Relaxed crystal structures

B2S (I41/amd), relaxed in r2SCAN:
{"group": "I4_1/amd", "origin": 1, "cell": {"a": 3.058, "c": 13.055}, "sites": [["S", "4a", 0, 0, 0], ["B", "8e", 0, 0, 0.3427]]}

RuB4 (P42/nmc), relaxed in r2SCAN:
{"group": "P4_2/nmc", "origin": 1, "cell": {"a": 3.807, "c": 5.384}, "sites": [["Ru", "2a", 0, 0, 0], ["B", "8g", 0, 0.2408, 0.3798]]}

PtBe2B2 (Aea2), relaxed in r2SCAN:
{"group": "Aea2", "cell": {"a": 5.59, "b": 5.585, "c": 5.707}, "sites": [["Pt", "4a", 0, 0, 0], ["B", "8b", 0.3871, 0.8916, 0.1035], ["Be", "8b", 0.3539, 0.1384, 0.8579]]}

PtBe2B2 (Pmmn), relaxed in r2SCAN:
{"group": "Pmmn", "origin": 1, "cell": {"a": 3.844, "b": 4.062, "c": 5.689}, "sites": [["Pt", "2a", 0, 0, 0.2234], ["Be", "4e", 0, 0.2462, 0.6118], ["B", "4f", 0.2418, 0, 0.8672]]}

WSi2B2 (Aea2), relaxed in r2SCAN:
{"group": "Aea2", "cell": {"a": 6.075, "b": 6.077, "c": 6.04}, "sites": [["W", "4a", 0, 0, 0], ["B", "8b", 0.3864, 0.8938, 0.1229], ["Si", "8b", 0.357, 0.1393, 0.8685]]}

ZrB2P2 (P-6m2), relaxed in r2SCAN:
{"group": "P-6m2", "cell": {"a": 3.211, "c": 7.418}, "sites": [["Zr", "1a", 0, 0, 0], ["P", "2h", "1/3", "2/3", 0.2852], ["B", "2i", "2/3", "1/3", 0.3773]]}

B2S (P-3m1), relaxed in r2SCAN:
{"group": "P-3m1", "cell": {"a": 3.064, "c": 7.468}, "sites": [["B", "2c", 0, 0, 0.1135], ["S", "2d", "1/3", "2/3", 0.2222], ["B", "2d", "1/3", "2/3", 0.4782]]}

ScBP2 (I-42d), relaxed in r2SCAN:
{"group": "I-42d", "cell": {"a": 5.975, "c": 6.84}, "sites": [["B", "4a", 0, 0, 0], ["Sc", "4b", 0, 0, 0.5], ["P", "8d", 0.1606, 0.25, 0.125]]}
